Relaxed structures from a DFT study of interstitial H near the interface of amorphous SiO2 on amorphous InGaZnO4

They can include metastable forms and reference structures, such as a clean host or a free molecule. Learned potentials proposed many of the starting structures, and made any amorphous part.

A periodic cell (Ga20HIn20O150Si35Zn20, charge -1), relaxed in r2SCAN:
246
Lattice="11 0 0 0 11 0 0 0 26.3236" pbc="T T T"
O 7.513 9.989 0.023
Si 9.185 10.051 0.051
O 9.675 0.532 0.265
O 6.706 1.904 0.378
O 4.548 3.669 0.545
O 1.391 7.605 0.45
Zn 8.803 2.127 0.607
Ga 6.228 0.174 0.721
O 2.067 2.536 0.709
Zn 0.373 5.862 0.697
O 2.086 10.555 0.728
In 5.227 5.835 0.89
O 9.463 6.114 1.013
O 9.771 9.05 1.218
O 6.322 7.675 1.266
Ga 0.593 8.739 1.808
Zn 2.972 3.879 1.993
In 8.347 7.49 2.014
O 9.039 3.28 2.114
In 1.983 0.993 2.238
O 1.054 4.733 2.17
O 6.134 10.69 2.464
O 3.177 8.285 2.626
Zn 5.069 8.974 2.557
O 4.341 5.305 2.697
Ga 10.71 3.561 2.828
O 0.348 1.887 3.145
O 0.04 7.427 3.067
O 0.879 10.084 3.093
O 6.042 2.771 3.155
O 3.557 10.935 3.267
O 3.103 2.566 3.447
Zn 7.914 2.46 3.457
Ga 5.668 4.467 3.762
Zn 3.843 6.888 3.81
O 8.2 8.537 3.786
Ga 2.521 9.535 3.828
O 7.129 5.621 3.872
Zn 0.877 5.862 3.922
Zn 7.503 10.302 3.88
In 5.08 1.116 4
O 8.642 0.832 4.221
O 5.281 8.133 4.382
O 10.467 4.453 4.494
In 10.733 0.606 4.681
In 10.056 8.161 4.779
O 2.497 6.125 4.938
Zn 6.937 7.34 5.032
Ga 2.649 2.266 5.207
O 6.26 10.884 5.3
O 1.732 0.722 5.438
O 4.864 4.589 5.435
In 8.515 4.89 5.352
O 7.351 3.139 5.569
O 2.669 9.034 5.576
O 10.601 9.842 5.773
O 4.347 1.893 5.907
O 8.717 6.902 5.898
Zn 5.127 9.305 5.975
O 0.288 6.984 6.087
O 10.129 1.862 6.324
O 1.957 3.603 6.346
Ga 3.269 5.007 6.304
In 7.973 1.211 6.351
Zn 10.954 3.627 6.362
Ga 1.994 7.551 6.461
Ga 5.725 3.502 6.722
O 6.306 7.924 6.996
In 2.044 10.515 7.135
O 9.531 4.74 7.313
O 3.149 6.448 7.421
Ga 10.064 6.621 7.478
O 4.299 10.142 7.538
O 6.212 1.826 7.625
Zn 10.099 9.831 7.645
O 8.22 10.529 7.569
Ga 4.582 0.964 7.652
O 6.664 4.902 7.669
O 4.092 3.921 7.899
Ga 7.596 8.827 7.924
O 1.668 8.643 8.113
O 2.83 1.259 8.224
Zn 10.425 1.649 8.336
O 9.297 8.122 8.315
Ga 2.461 3.043 8.414
Zn 5.706 6.587 8.36
O 0.406 10.999 8.438
O 8.56 2.206 8.508
Ga 8.04 4.019 8.588
O 0.622 3.234 8.768
O 0.427 6.157 8.761
Ga 6.921 1.439 9.423
In 2.335 6.979 9.359
O 4.403 7.633 9.499
Ga 10.826 4.675 9.635
O 6.887 9.06 9.625
O 5.126 0.697 9.692
In 4.808 9.612 9.698
Zn 4.908 4.119 9.813
O 6.686 3.286 9.929
O 8.989 4.904 9.941
Zn 1.009 9.672 9.909
O 3.198 3.057 10.231
O 6.299 6.075 10.429
O 3.501 5.58 10.574
O 2.899 10.126 10.727
O 10.379 10.326 10.811
O 7.744 0.697 10.942
In 3.196 1.137 10.909
In 8.45 9.581 10.854
O 1.42 8.028 11.056
Ga 7.958 5.866 11.196
O 0.574 4.99 11.311
Ga 4.798 6.745 11.296
O 9.818 2.551 11.402
Zn 2.402 4.274 11.5
O 9.007 7.314 11.641
Ga 10.61 0.912 11.744
In 7.785 2.747 11.767
O 1.311 1.604 11.921
O 4.778 8.492 12.049
In 0.167 6.923 12.3
O 5.759 2.545 12.362
Zn 10.64 3.847 12.596
O 7.641 4.701 12.603
In 2.711 8.955 12.676
O 7.585 9.45 12.762
O 3.638 1.135 13.02
O 4.582 5.727 13.081
O 9.957 0.083 13.342
Zn 7.923 0.268 13.401
O 2.461 4.176 13.447
O 2.195 6.882 13.377
Si 5.138 1.552 13.52
Zn 8.534 7.915 13.529
Ga 5.781 9.214 13.494
O 5.955 0.143 13.62
O 10.267 5.516 13.627
O 10.428 8.411 13.664
O 1.393 10.186 13.752
In 1.92 2.013 13.938
In 5.971 4.232 13.874
Si 3.119 5.635 13.869
O 8.234 2.113 13.951
O 10.883 2.699 14.141
Si 10.846 9.915 14.093
O 6.674 7.801 14.425
O 4.09 9.239 14.487
O 5.116 2.533 14.783
Si 9.467 2.548 14.924
Si 9.759 5.447 15.151
O 8.67 6.646 15.408
O 9.08 4.025 15.499
O 6.349 5.323 15.526
O 3.401 5.666 15.474
Si 7.018 6.745 15.615
O 10.354 10.053 15.656
O 2.098 2.004 15.937
Si 4.059 9.711 16.043
O 0.03 5.648 16.125
O 9.693 1.567 16.193
O 5.354 10.655 16.25
O 2.733 10.503 16.509
O 7.884 10.756 16.5
Si 9.482 0.019 16.603
Si 3.6 5.138 16.985
Si 2.47 1.002 17.105
O 4.401 3.761 17.052
O 6.68 7.394 17.063
O 4.253 8.481 17.066
Si 6.497 0.209 17.218
O 6.325 1.812 17.401
O 2.106 4.955 17.633
Si 0.598 5.521 17.605
Si 4.957 2.536 17.91
Si 5.271 7.513 17.853
O 3.786 1.426 17.977
O 4.445 6.134 17.954
O 9.936 10.773 18.136
O 1.287 0.951 18.222
O 0.565 7.019 18.233
O 10.633 4.572 18.533
O 6.409 10.556 18.702
Si 10.926 0.698 19.01
O 10.102 2.078 19.291
O 5.705 8.091 19.318
O 5.307 3.09 19.41
O 2.584 8.166 19.569
Si 10.286 3.591 19.744
Si 1.159 7.41 19.665
Si 5.845 9.621 19.875
O 0.23 0.024 20.442
O 3.002 3.858 20.42
O 4.33 9.993 20.351
O 1.388 6.028 20.477
O 0.147 8.376 20.476
Si 4.604 3.804 20.654
O 9.017 4.084 20.661
O 0.495 3.59 20.865
O 5.064 5.346 20.851
Si 3.3 8.866 20.856
Si 1.755 4.603 21.083
O 6.747 9.797 21.195
Si 0.557 9.713 21.316
O 3.986 7.683 21.735
O 2.131 9.607 21.692
O 4.891 2.987 22.016
Si 4.921 6.409 22.064
Si 8.646 4 22.228
H 10.832 3.372 22.255
O 6.425 6.883 22.351
O 7.462 2.994 22.521
O 1.86 4.764 22.671
O 10.754 9.783 22.69
Si 6.713 10.334 22.742
O 6.02 0.799 22.85
O 8.818 8.009 22.828
Si 6.013 2.39 23.007
O 10.099 3.427 22.954
O 8.471 5.408 22.984
O 8.283 10.579 23.122
Si 7.75 6.882 23.239
O 4.286 5.61 23.345
Si 9.375 9.429 23.419
O 6.019 9.274 23.706
Si 2.82 5.162 23.915
O 5.709 2.874 24.509
O 2.193 6.478 24.625
O 0.707 2.401 24.74
Si 10.522 3.47 24.667
O 2.866 3.814 24.808
O 7.454 6.91 24.833
O 2.963 1.026 25.03
O 2.752 9.182 25.004
O 9.661 9.324 24.991
O 9.052 3.162 25.249
O 10.83 4.96 25.186
Si 2.21 2.435 25.436
In 5.994 8.512 25.598
In 8.606 5.28 25.723
Si 2.609 7.683 25.653
Si 3.113 10.575 25.825
Si 5.875 3.199 26.101
O 4.154 7.292 26.073
O 4.731 10.399 26.217
O 6.759 4.575 26.3

A periodic cell (Ga20HIn20O150Si35Zn20, charge +1), relaxed in r2SCAN:
246
Lattice="11 0 0 0 11 0 0 0 26.3236" pbc="T T T"
O 6.89 4.54 0.009
O 4.79 10.296 -0.002
Si 9.318 10.056 0.091
O 7.625 9.956 0.155
O 9.77 0.542 0.346
O 6.741 1.881 0.404
O 1.533 7.486 0.509
Zn 8.865 2.137 0.607
O 4.65 3.74 0.565
Zn 0.439 5.788 0.613
Ga 6.296 0.146 0.735
O 2.169 2.521 0.745
O 2.152 10.461 0.814
In 5.401 5.793 0.936
O 9.534 6.051 0.968
O 6.643 7.461 1.137
O 9.991 9.048 1.195
In 8.625 7.573 1.923
Ga 0.906 8.702 1.932
Zn 2.985 3.893 2.012
In 1.913 1.006 2.215
O 9.045 3.228 2.175
O 1.051 4.739 2.209
O 6.055 10.768 2.489
O 4.3 5.397 2.681
Zn 4.622 9.37 2.739
O 2.698 8.449 2.841
Ga 10.684 3.61 2.876
O 10.933 7.462 3.092
O 0.738 10.245 3.134
O 5.999 2.842 3.16
O 0.438 2.007 3.316
O 3.518 10.923 3.345
O 3.134 2.535 3.454
Zn 7.859 2.489 3.477
O 8.15 8.545 3.692
Ga 5.56 4.508 3.795
Zn 3.655 6.984 3.755
O 7.02 5.629 3.913
Zn 0.782 5.905 3.941
Zn 7.403 10.29 3.88
In 5.038 1.208 4.019
O 8.553 0.829 4.236
Ga 2.241 9.844 4.164
O 5.13 8.202 4.267
O 10.351 4.52 4.512
In 10.64 0.613 4.665
In 9.949 8.179 4.806
O 2.414 6.13 4.943
Zn 6.825 7.397 4.894
Ga 2.562 2.214 5.19
O 6.153 10.881 5.284
O 1.752 0.563 5.396
In 8.393 4.938 5.397
O 4.768 4.587 5.455
O 7.283 3.149 5.575
O 2.663 9.009 5.713
O 10.593 9.838 5.765
O 4.266 1.897 5.925
O 8.59 6.957 5.871
Zn 5.02 9.308 5.978
O 0.194 6.996 6.104
O 10.107 1.863 6.315
O 1.867 3.564 6.285
Zn 10.871 3.655 6.346
Ga 3.161 4.986 6.297
In 7.925 1.242 6.367
Ga 1.896 7.53 6.521
Ga 5.635 3.508 6.741
O 6.21 7.936 6.941
O 9.45 4.77 7.299
In 2.003 10.492 7.256
O 3.029 6.399 7.45
Ga 10.005 6.622 7.514
O 8.18 10.494 7.456
O 6.142 1.831 7.623
Zn 10.047 9.823 7.64
O 4.248 10.149 7.581
Ga 4.513 0.971 7.671
O 6.598 4.912 7.657
O 4.006 3.911 7.906
Ga 7.518 8.826 7.876
O 2.751 1.269 8.207
O 1.569 8.62 8.175
Zn 10.364 1.66 8.346
O 9.217 8.122 8.292
Zn 5.656 6.607 8.363
O 8.493 2.22 8.466
Ga 2.395 3.039 8.454
O 0.323 10.999 8.46
Ga 7.966 4.03 8.601
O 0.558 3.25 8.754
O 0.363 6.153 8.782
Ga 6.828 1.469 9.424
In 2.282 6.966 9.403
O 4.35 7.636 9.5
O 6.84 9.097 9.586
O 5.041 0.718 9.701
Ga 10.773 4.672 9.667
In 4.76 9.618 9.736
Zn 4.839 4.119 9.839
O 6.624 3.305 9.93
O 8.938 4.907 9.932
Zn 0.929 9.657 9.973
O 3.133 3.047 10.25
O 6.268 6.103 10.422
O 3.473 5.569 10.588
O 2.845 10.13 10.741
O 10.314 10.341 10.84
O 7.68 0.709 10.882
In 8.371 9.623 10.869
In 3.153 1.136 10.974
O 1.38 8.017 11.083
Ga 7.919 5.864 11.207
O 0.531 4.984 11.33
Ga 4.769 6.746 11.314
O 9.774 2.547 11.412
Zn 2.359 4.274 11.53
O 8.961 7.315 11.649
Ga 10.575 0.917 11.792
In 7.74 2.705 11.794
O 1.275 1.613 11.957
O 4.751 8.508 12.055
In 0.127 6.92 12.332
O 5.717 2.535 12.371
Zn 10.572 3.854 12.62
O 7.611 4.678 12.591
In 2.686 8.948 12.709
O 7.556 9.482 12.786
O 3.605 1.137 13.066
O 4.564 5.74 13.085
O 9.927 0.083 13.38
O 2.175 6.886 13.384
O 2.449 4.185 13.466
Zn 8.501 7.923 13.532
Ga 5.75 9.221 13.523
Zn 7.908 0.244 13.582
Si 5.111 1.557 13.55
O 5.931 0.151 13.666
O 10.231 5.52 13.652
O 10.395 8.412 13.67
O 1.371 10.182 13.754
In 5.958 4.242 13.891
Si 3.104 5.646 13.884
In 1.894 2.046 13.979
O 8.213 2.121 13.99
Si 10.829 9.908 14.11
O 10.857 2.705 14.154
O 6.659 7.804 14.423
O 4.065 9.259 14.52
O 5.103 2.549 14.803
Si 9.453 2.561 14.963
Si 9.749 5.465 15.191
O 8.655 6.662 15.44
O 9.078 4.038 15.539
O 6.338 5.336 15.533
O 3.386 5.686 15.485
Si 7.002 6.759 15.632
O 10.367 10.042 15.675
O 2.108 2.061 15.975
O 0.04 5.679 16.14
Si 4.043 9.731 16.081
O 9.697 1.561 16.212
O 5.364 10.638 16.295
O 7.902 10.741 16.502
Si 9.504 0.011 16.623
O 2.752 10.574 16.564
O 4.457 3.803 17.043
Si 3.596 5.149 16.991
O 6.636 7.422 17.063
O 4.202 8.495 17.099
Si 6.524 0.186 17.244
Si 2.469 1.068 17.154
O 6.344 1.796 17.382
O 2.111 4.889 17.642
Si 0.603 5.494 17.621
Si 5.015 2.571 17.876
Si 5.238 7.534 17.875
O 4.413 6.151 17.977
O 3.765 1.55 18.062
O 9.977 10.758 18.143
O 1.297 1.041 18.286
O 0.645 6.981 18.279
O 10.605 4.553 18.505
O 6.45 10.566 18.741
Si 10.92 0.707 19.043
O 10.053 2.056 19.308
O 5.699 8.103 19.336
O 5.416 3.144 19.377
O 2.662 8.157 19.626
Si 10.309 3.572 19.747
Si 1.245 7.387 19.702
H 2.788 2.951 19.795
Si 5.875 9.624 19.91
O 3.08 3.684 20.372
O 4.367 10.021 20.389
O 0.254 10.989 20.443
O 1.54 5.995 20.503
O 0.227 8.327 20.53
O 0.655 3.506 20.669
Si 4.786 3.805 20.665
O 9.122 4.122 20.714
O 4.898 5.386 20.858
Si 3.35 8.888 20.912
Si 1.755 4.554 21.102
O 6.765 9.768 21.242
Si 0.6 9.699 21.338
O 2.174 9.633 21.725
O 4.044 7.729 21.832
O 5.037 3.006 22.016
Si 4.962 6.437 22.11
Si 8.854 3.945 22.307
O 6.505 6.831 22.277
O 7.588 2.977 22.539
O 2.106 4.665 22.634
O 10.8 9.775 22.712
O 8.865 8.006 22.828
Si 6.757 10.323 22.783
O 6.072 0.796 22.888
Si 6.161 2.388 23.031
O 10.212 3.429 23.009
O 8.547 5.379 23.046
O 8.326 10.575 23.139
Si 7.818 6.846 23.198
O 4.436 5.6 23.417
Si 9.417 9.425 23.425
O 6.083 9.273 23.784
Si 2.976 5.076 23.943
O 5.798 2.884 24.522
Si 10.588 3.435 24.602
O 2.343 6.373 24.681
O 0.765 2.354 24.826
O 2.981 3.714 24.812
O 7.492 6.884 24.79
O 9.693 9.335 25.003
O 3.022 0.942 25.122
O 2.832 9.095 25.073
O 10.923 4.928 25.178
O 9.143 3.165 25.321
Si 2.266 2.373 25.458
In 8.695 5.269 25.626
In 6.159 8.452 25.645
Si 2.735 7.586 25.708
Si 3.177 10.486 25.889
Si 5.963 3.202 26.111
O 4.283 7.262 26.185

A periodic cell (Ga20HIn20O150Si35Zn20, charge +1), relaxed in r2SCAN:
246
Lattice="11 0 0 0 11 0 0 0 26.3236" pbc="T T T"
O 4.781 10.32 0.011
Si 9.325 10.1 0.122
O 7.637 9.993 0.171
O 9.777 0.574 0.437
O 6.726 1.911 0.389
O 4.637 3.768 0.55
O 1.555 7.496 0.517
Zn 8.842 2.166 0.622
Zn 0.468 5.79 0.593
Ga 6.287 0.179 0.73
O 2.154 2.526 0.71
O 2.14 10.464 0.805
In 5.411 5.812 0.94
O 9.569 6.034 1.003
O 6.675 7.468 1.147
O 10.006 9.044 1.172
In 8.658 7.571 1.934
Ga 0.923 8.716 1.928
Zn 2.997 3.894 1.982
In 1.904 1.021 2.196
O 9.039 3.256 2.187
O 1.066 4.745 2.198
O 6.061 10.785 2.484
O 4.311 5.41 2.679
Zn 4.625 9.385 2.728
O 2.707 8.463 2.839
Ga 10.688 3.626 2.87
O 10.942 7.479 3.093
O 0.741 10.257 3.129
O 6.005 2.852 3.156
O 0.442 2.022 3.313
O 3.519 10.937 3.329
O 3.139 2.543 3.434
Zn 7.864 2.502 3.492
O 8.166 8.553 3.694
Ga 5.566 4.518 3.792
Zn 3.663 6.996 3.75
O 7.029 5.636 3.917
Zn 0.795 5.915 3.925
Zn 7.409 10.295 3.871
In 5.044 1.214 4.007
O 8.56 0.833 4.234
Ga 2.248 9.861 4.16
O 5.14 8.215 4.255
O 10.363 4.535 4.508
In 10.646 0.619 4.657
In 9.963 8.188 4.814
O 2.422 6.139 4.935
Zn 6.834 7.404 4.887
Ga 2.569 2.219 5.171
O 6.159 10.886 5.275
O 1.761 0.568 5.386
In 8.403 4.945 5.398
O 4.777 4.591 5.453
O 7.296 3.15 5.57
O 2.663 9.014 5.706
O 10.607 9.848 5.771
O 4.272 1.902 5.913
O 8.602 6.963 5.875
Zn 5.03 9.311 5.966
O 0.203 7.001 6.108
O 10.117 1.866 6.31
O 1.876 3.565 6.269
Zn 10.881 3.658 6.336
Ga 3.165 4.984 6.285
In 7.933 1.239 6.362
Ga 1.907 7.531 6.516
Ga 5.64 3.502 6.734
O 6.216 7.928 6.928
In 2.001 10.49 7.249
O 9.46 4.769 7.299
O 3.032 6.392 7.443
O 8.181 10.488 7.449
Ga 10.015 6.623 7.515
O 6.148 1.825 7.615
Zn 10.049 9.829 7.643
O 4.256 10.141 7.57
Ga 4.521 0.962 7.657
O 6.608 4.901 7.656
O 4.014 3.904 7.903
Ga 7.526 8.815 7.863
O 2.76 1.261 8.195
O 1.587 8.618 8.179
Zn 10.376 1.659 8.34
O 9.225 8.123 8.296
Zn 5.671 6.594 8.354
O 8.501 2.206 8.458
Ga 2.41 3.03 8.454
O 0.33 10.995 8.467
Ga 7.976 4.016 8.599
O 0.574 3.245 8.743
O 0.369 6.154 8.787
Ga 6.836 1.449 9.416
In 2.298 6.951 9.398
O 4.367 7.614 9.488
O 6.846 9.076 9.574
O 5.05 0.7 9.69
Ga 10.789 4.664 9.659
In 4.767 9.599 9.72
Zn 4.854 4.099 9.832
O 6.636 3.284 9.927
O 8.954 4.873 9.939
Zn 0.945 9.633 9.969
O 3.147 3.024 10.25
O 6.288 6.082 10.42
O 3.489 5.548 10.58
O 2.858 10.106 10.736
O 7.691 0.679 10.867
In 8.385 9.59 10.852
O 10.331 10.3 10.851
In 3.166 1.112 10.97
O 1.399 7.99 11.086
Ga 7.934 5.832 11.211
O 0.555 4.953 11.322
Ga 4.787 6.72 11.307
O 9.786 2.497 11.417
Zn 2.384 4.256 11.534
O 8.98 7.284 11.642
Ga 10.594 0.873 11.805
In 7.754 2.673 11.79
O 1.29 1.579 11.964
O 4.766 8.48 12.04
In 0.147 6.886 12.331
O 5.733 2.495 12.364
Zn 10.601 3.806 12.603
O 7.614 4.642 12.59
In 2.704 8.914 12.708
O 7.575 9.448 12.772
O 3.618 1.096 13.062
O 4.578 5.709 13.078
O 9.946 0.04 13.401
O 2.19 6.852 13.389
Si 5.125 1.518 13.543
O 2.468 4.153 13.471
Zn 8.518 7.888 13.522
Ga 5.772 9.182 13.507
Zn 7.922 0.209 13.568
O 10.23 5.472 13.619
O 5.947 0.113 13.656
O 10.411 8.368 13.686
O 1.387 10.135 13.767
In 5.961 4.207 13.891
Si 3.126 5.617 13.892
In 1.919 2.019 13.984
O 8.234 2.077 13.999
Si 10.847 9.863 14.127
O 10.878 2.668 14.152
O 6.677 7.762 14.408
O 4.098 9.198 14.507
O 5.105 2.513 14.793
Si 9.476 2.524 14.962
Si 9.762 5.426 15.162
O 8.673 6.622 15.415
O 9.101 4 15.536
O 6.356 5.296 15.532
O 3.428 5.654 15.487
Si 7.023 6.719 15.618
O 10.377 9.999 15.7
O 2.068 1.982 15.988
O 0.065 5.656 16.086
Si 4.079 9.67 16.067
O 9.73 1.527 16.224
O 5.381 10.603 16.281
O 2.761 10.487 16.517
O 7.903 10.728 16.508
Si 9.497 10.978 16.617
Si 3.616 5.122 17.004
Si 2.521 0.979 17.124
O 4.402 3.735 17.052
O 6.686 7.388 17.053
O 4.25 8.446 17.095
Si 6.515 0.186 17.243
O 6.345 1.79 17.397
O 2.114 4.955 17.634
Si 0.604 5.516 17.579
Si 4.99 2.534 17.923
Si 5.292 7.488 17.871
O 3.824 1.409 17.995
O 4.476 6.103 17.977
O 0.581 7.017 18.213
O 9.961 10.76 18.172
O 1.355 0.883 18.29
O 10.607 4.58 18.469
O 6.467 10.547 18.734
Si 10.922 0.785 18.924
O 10.112 2.109 19.298
O 5.744 8.077 19.327
O 5.353 3.102 19.406
Si 1.164 7.4 19.646
O 2.617 8.103 19.579
Si 10.358 3.651 19.754
Si 5.883 9.604 19.894
O 4.352 9.964 20.331
O 3.133 4.106 20.412
O 0.169 8.503 20.353
O 0.218 0.152 20.55
O 1.27 6.083 20.566
O 0.677 3.546 20.679
Si 4.712 3.871 20.654
O 9.124 4.139 20.687
Si 3.368 8.802 20.838
O 5.32 5.361 20.876
Si 1.784 4.64 21.085
H 0.04 0.853 21.202
O 6.739 9.773 21.246
Si 0.631 9.651 21.363
O 4.049 7.64 21.738
O 2.193 9.582 21.674
O 4.928 3.005 22.004
Si 5.043 6.401 22.082
Si 8.81 3.982 22.276
O 6.493 6.986 22.437
O 7.513 3.06 22.493
O 1.928 4.776 22.676
O 10.822 9.838 22.701
O 6.079 0.841 22.845
O 8.924 8.052 22.844
Si 6.764 10.378 22.769
Si 6.087 2.442 22.979
O 10.138 3.395 22.992
O 8.555 5.428 23.006
O 8.359 10.636 23.054
Si 7.868 6.895 23.238
O 4.392 5.563 23.332
Si 9.418 9.488 23.429
O 6.145 9.371 23.841
Si 2.932 5.08 23.899
O 5.769 2.896 24.5
Si 10.564 3.438 24.575
O 2.38 6.368 24.722
O 0.743 2.351 24.784
O 2.963 3.705 24.762
O 7.61 6.941 24.841
O 9.715 9.462 24.994
O 2.997 0.937 25.099
O 2.841 9.1 25.068
O 10.908 4.93 25.157
O 9.134 3.168 25.327
Si 2.248 2.378 25.421
In 8.712 5.268 25.664
Si 2.763 7.595 25.719
In 6.197 8.473 25.663
Si 3.173 10.495 25.885
Si 5.942 3.225 26.079
O 4.318 7.301 26.197
O 6.871 4.565 26.294

A periodic cell (Ga20HIn20O150Si35Zn20, charge +1), relaxed in r2SCAN:
246
Lattice="11 0 0 0 11 0 0 0 26.3236" pbc="T T T"
Si 9.31 10.077 0.074
O 7.621 9.976 0.164
O 9.762 0.572 0.284
O 6.727 1.896 0.407
O 1.532 7.518 0.525
Zn 8.823 2.14 0.59
O 4.621 3.748 0.576
Zn 0.45 5.832 0.63
Ga 6.281 0.159 0.735
O 2.12 2.54 0.711
O 2.16 10.489 0.81
In 5.393 5.804 0.949
O 9.547 6.058 0.982
O 6.683 7.44 1.116
O 9.99 9.083 1.187
In 8.649 7.597 1.934
Ga 0.9 8.724 1.946
Zn 2.963 3.907 2.003
O 9.025 3.246 2.139
In 1.903 1.028 2.207
O 1.038 4.752 2.201
O 6.038 10.773 2.485
O 4.285 5.412 2.681
Zn 4.599 9.386 2.755
Ga 10.662 3.623 2.861
O 2.68 8.469 2.852
O 5.982 2.853 3.147
O 10.906 7.479 3.089
O 0.727 10.267 3.127
O 0.408 2.015 3.291
O 3.505 10.943 3.348
O 3.109 2.547 3.439
Zn 7.847 2.51 3.468
O 8.139 8.561 3.692
Ga 5.542 4.516 3.796
Zn 3.635 6.998 3.761
O 7.004 5.634 3.909
Zn 7.391 10.303 3.878
In 5.033 1.218 4.019
Zn 0.752 5.915 3.954
O 8.541 0.846 4.22
Ga 2.223 9.874 4.177
O 5.117 8.209 4.266
O 10.324 4.526 4.496
In 10.625 0.626 4.658
In 9.93 8.191 4.82
O 2.396 6.134 4.934
Zn 6.811 7.402 4.892
Ga 2.553 2.222 5.184
O 6.142 10.887 5.279
O 1.739 0.572 5.388
In 8.369 4.944 5.406
O 4.751 4.592 5.452
O 7.266 3.149 5.558
O 2.643 9.015 5.713
O 10.594 9.849 5.762
O 4.255 1.906 5.916
O 8.571 6.963 5.864
Zn 5.013 9.311 5.982
O 0.179 6.996 6.098
O 10.096 1.868 6.309
O 1.849 3.572 6.266
Zn 10.857 3.66 6.344
Ga 3.141 4.99 6.292
In 7.916 1.25 6.364
Ga 1.878 7.537 6.524
Ga 5.615 3.508 6.738
O 6.201 7.937 6.939
O 9.442 4.774 7.291
In 1.986 10.493 7.26
O 3.008 6.401 7.443
O 8.172 10.488 7.43
Ga 10.002 6.62 7.52
O 6.128 1.831 7.613
O 6.594 4.909 7.643
Zn 10.038 9.829 7.641
O 4.234 10.146 7.577
Ga 4.501 0.966 7.672
O 3.991 3.913 7.902
Ga 7.512 8.826 7.874
O 2.736 1.274 8.184
O 1.553 8.62 8.177
Zn 10.352 1.662 8.349
O 9.212 8.124 8.283
O 8.48 2.22 8.45
Zn 5.662 6.603 8.367
O 0.31 0.001 8.465
Ga 2.386 3.038 8.46
Ga 7.952 4.027 8.605
O 0.549 3.252 8.743
O 0.359 6.15 8.78
Ga 6.811 1.468 9.414
In 2.28 6.962 9.404
O 4.348 7.624 9.487
O 6.838 9.096 9.584
O 5.024 0.713 9.687
Ga 10.77 4.671 9.668
In 4.755 9.607 9.743
Zn 4.829 4.105 9.845
O 6.614 3.301 9.924
O 8.935 4.901 9.926
Zn 0.921 9.647 9.984
O 3.123 3.033 10.248
O 6.276 6.1 10.418
O 3.473 5.556 10.581
O 2.837 10.118 10.734
O 7.668 0.697 10.852
In 8.361 9.625 10.882
O 10.309 10.329 10.851
In 3.143 1.124 10.981
O 1.381 8.002 11.088
Ga 7.92 5.846 11.216
O 0.528 4.971 11.329
Ga 4.773 6.729 11.312
O 9.765 2.522 11.413
Zn 2.356 4.266 11.532
O 8.965 7.296 11.657
Ga 10.571 0.898 11.816
In 7.733 2.666 11.806
O 1.268 1.603 11.961
O 4.759 8.5 12.028
In 0.133 6.907 12.348
O 5.706 2.51 12.353
Zn 10.563 3.836 12.615
O 7.609 4.647 12.586
In 2.692 8.929 12.716
O 7.569 9.473 12.802
O 3.6 1.111 13.062
O 4.57 5.722 13.073
O 9.923 0.06 13.403
O 2.184 6.865 13.39
Si 5.106 1.536 13.539
O 2.454 4.167 13.462
Zn 8.508 7.902 13.538
Ga 5.757 9.196 13.51
O 5.927 0.13 13.652
Zn 7.906 0.209 13.673
O 10.236 5.499 13.654
O 10.4 8.393 13.695
O 1.369 10.164 13.746
In 5.957 4.221 13.895
Si 3.117 5.624 13.888
In 1.893 2.033 13.984
O 8.208 2.099 14
O 10.848 2.688 14.148
Si 10.835 9.891 14.133
O 6.655 7.764 14.398
O 4.081 9.201 14.496
O 5.101 2.53 14.788
Si 9.451 2.546 14.969
Si 9.745 5.446 15.191
O 8.655 6.646 15.426
O 9.067 4.022 15.536
O 6.344 5.31 15.537
O 3.423 5.644 15.481
Si 7.002 6.737 15.621
O 10.382 10.039 15.703
O 2.085 2.017 15.971
Si 4.053 9.681 16.059
O 9.703 1.556 16.222
O 0.023 5.649 16.151
O 5.375 10.588 16.267
O 2.737 10.508 16.476
O 7.897 10.744 16.463
Si 9.498 0.008 16.638
Si 3.614 5.113 16.999
O 6.652 7.416 17.046
Si 2.473 0.988 17.114
O 4.415 3.736 17.065
O 4.21 8.456 17.089
Si 6.513 0.171 17.227
O 6.328 1.773 17.391
O 2.116 4.935 17.631
Si 0.614 5.515 17.625
Si 4.969 2.505 17.916
Si 5.256 7.503 17.865
O 3.794 1.398 17.981
O 4.458 6.109 17.966
O 1.291 0.902 18.225
O 9.915 10.769 18.178
O 0.598 7.01 18.258
O 10.662 4.564 18.562
O 6.465 10.526 18.716
Si 10.942 0.675 19.038
O 10.146 2.067 19.323
O 5.713 8.074 19.326
O 5.332 3.048 19.418
O 2.625 8.145 19.593
Si 1.196 7.397 19.689
Si 10.322 3.58 19.768
Si 5.875 9.601 19.889
O 3.035 3.832 20.441
O 4.363 9.986 20.359
O 0.267 0.006 20.466
O 1.429 6.013 20.5
O 0.191 8.36 20.511
Si 4.64 3.776 20.657
O 9.045 4.059 20.683
O 5.104 5.32 20.847
O 0.525 3.591 20.909
Si 3.345 8.849 20.872
Si 1.802 4.594 21.107
O 6.755 9.758 21.231
Si 0.612 9.7 21.339
O 2.184 9.59 21.72
O 4.043 7.667 21.756
O 4.937 2.97 22.03
Si 4.986 6.391 22.051
H 10.882 3.367 22.231
Si 8.69 3.969 22.246
O 6.496 6.872 22.317
O 7.504 2.975 22.575
O 1.939 4.766 22.698
O 10.822 9.786 22.724
O 8.887 8.008 22.816
Si 6.758 10.316 22.767
O 6.048 0.773 22.893
Si 6.047 2.367 23.025
O 10.152 3.397 22.961
O 8.54 5.386 23.006
O 8.333 10.583 23.102
Si 7.822 6.872 23.195
O 4.392 5.582 23.356
Si 9.425 9.437 23.409
O 6.121 9.263 23.79
Si 2.941 5.097 23.923
O 5.73 2.847 24.534
Si 10.582 3.453 24.65
O 2.362 6.373 24.741
O 0.759 2.375 24.757
O 2.971 3.72 24.783
O 7.532 6.888 24.793
O 9.671 9.341 24.992
O 3.005 0.954 25.1
O 2.832 9.108 25.076
O 10.898 4.947 25.166
O 9.112 3.175 25.261
Si 2.265 2.389 25.43
In 8.664 5.29 25.669
Si 2.746 7.608 25.73
In 6.174 8.46 25.65
Si 3.176 10.505 25.88
Si 5.921 3.201 26.107
O 4.295 7.302 26.22
O 6.852 4.54 26.302
O 4.789 10.323 26.298
